Relaxed surfaces of MgOsO4 (Cmmm)

Miller indices refer to the conventional cell with roughly a = 6.5 Å, b = 6.6 Å, c = 3.2 Å. A slab's termination, or an adsorbate's site, needn't be the most stable one. Unless it was free, the lattice is the bulk crystal's, which may come from another functional.

A (010) slab (5 Mg, 20 O and 5 Os atoms), relaxed in r2SCAN:
30
Lattice="3.1321 0 0 0 6.3857 0 0 0 29.8251" pbc="T T F"
O 0 0 7.141
Os 1.566 0 8.297
O 1.566 1.84 8.297
O 1.566 4.546 8.297
Mg 0 3.193 8.533
O 0 0 9.548
O 0 3.193 10.481
Mg 0 0 11.62
O 1.566 1.398 11.658
Os 1.566 3.193 11.699
O 1.566 4.988 11.658
O 0 3.193 12.912
O 0 0 13.678
Os 1.566 0 14.913
O 1.566 1.792 14.913
Mg 0 3.193 14.913
O 1.566 4.594 14.913
O 0 0 16.147
O 0 3.193 16.913
Os 1.566 3.193 18.126
Mg 0 0 18.205
O 1.566 1.398 18.167
O 1.566 4.988 18.167
O 0 3.193 19.344
O 0 0 20.277
Mg 0 3.193 21.292
Os 1.566 0 21.528
O 1.566 1.84 21.528
O 1.566 4.546 21.528
O 0 0 22.684

A (311) slab (7 Mg, 28 O and 7 Os atoms), relaxed in r2SCAN:
42
Lattice="5.5276 0 0 2.0425 6.9166 0 0 0 27.4359" pbc="T T F"
O 6.876 6.854 7.054
O 6.269 4.598 8.303
Os 6.56 6.376 8.638
O 1.85 1.762 8.796
Mg 5.778 2.839 8.922
O 4.442 1.436 9.175
O 4.966 6.464 9.601
O 2.28 6.123 9.913
Os 2.788 1.529 10.275
Mg 3.843 4.971 10.478
O 5.408 3.747 10.635
O 2.597 3.414 10.774
O 1.145 1.568 11.406
O 3.78 1.124 11.732
Mg 5.511 0.016 11.984
Os 1.028 3.454 12.042
O 3.686 5.746 12.3
O 6.353 5.37 12.511
O 4.928 3.504 13.18
O 2.068 3.131 13.463
Mg 3.753 1.942 13.718
Os 4.774 5.401 13.718
O 5.438 0.754 13.973
O 2.577 0.381 14.256
O 3.196 5.432 14.925
O 5.862 5.056 15.136
Os 0.95 0.431 15.394
Mg 1.995 3.869 15.452
O 3.726 2.761 15.704
O 0.833 2.317 16.029
O 4.909 0.471 16.662
O 2.098 0.138 16.801
Mg 5.706 5.831 16.957
Os 4.717 2.356 17.161
O 1.741 4.678 17.523
O 4.582 4.338 17.834
O 3.064 2.449 18.261
Mg 1.728 1.046 18.514
O 5.656 2.123 18.64
Os 2.988 4.426 18.798
O 3.279 6.204 19.132
O 2.672 3.947 20.382

A (130) slab (5 Mg, 20 O and 5 Os atoms), relaxed in r2SCAN with the first 11 atoms held:
30
Lattice="3.1321 0 0 0 10.1142 0 0 0 24.9055" pbc="T T F"
O 1.566 1.327 10.977
O 0 6.697 11.291
Mg 0 0 11.427
O 0 3.418 11.563
O 1.566 8.787 11.877
Os 1.566 7.091 12.453
O 1.566 5.394 13.028
O 0 0.649 13.342
Mg 0 4.067 13.478
O 0 7.484 13.614
O 1.566 2.74 13.928
O 0 8.477 6.93
O 1.566 0.49 7.36
Os 1.566 8.782 8.023
Mg 0 1.15 8.138
O 1.566 7.147 8.818
O 0 9.471 9.164
O 0 2.668 9.251
Mg 0 6.02 9.49
O 1.566 4.729 9.712
Os 1.566 3.056 10.433
Os 1.566 1.039 14.541
O 1.566 9.455 15.145
O 0 4.885 15.37
Mg 0 8.01 15.5
O 0 1.441 15.62
O 1.566 6.947 16.118
Os 1.566 5.121 16.629
O 1.566 3.476 17.029
O 0 5.531 17.691

A (201) slab (5 Mg, 20 O and 5 Os atoms), relaxed in r2SCAN with the first 11 atoms held:
30
Lattice="5.5276 0 0 1.7103 5.2564 0 0 0 25.8331" pbc="T T F"
O 1.697 1.232 11.662
Mg 0 0 11.799
O 4.34 1.636 11.799
O 2.898 3.62 11.799
O 5.541 4.024 11.935
Os 2.732 1.984 12.917
O 7.16 5.2 13.898
O 2.565 0.347 14.035
O 1.124 2.332 14.035
Mg 5.463 3.968 14.035
O 3.767 2.735 14.171
O 5.217 3.789 7.022
O 4.315 0.899 7.514
O 2.19 3.825 7.514
Mg 3.793 2.755 7.672
Os 6.302 4.577 8.252
O 3.334 2.421 9.54
O 6.012 2.91 9.451
O 4.627 4.816 9.451
O 0.06 0.043 9.666
Mg 1.709 1.241 9.692
Os 4.518 3.281 10.656
Os 0.992 0.72 15.146
Mg 3.539 2.57 16.135
O 5.163 3.75 16.231
O 4.872 1.02 16.347
O 2.478 4.317 16.347
O 1.971 1.431 16.46
Os 6.35 4.612 17.224
O 6.402 4.65 18.908
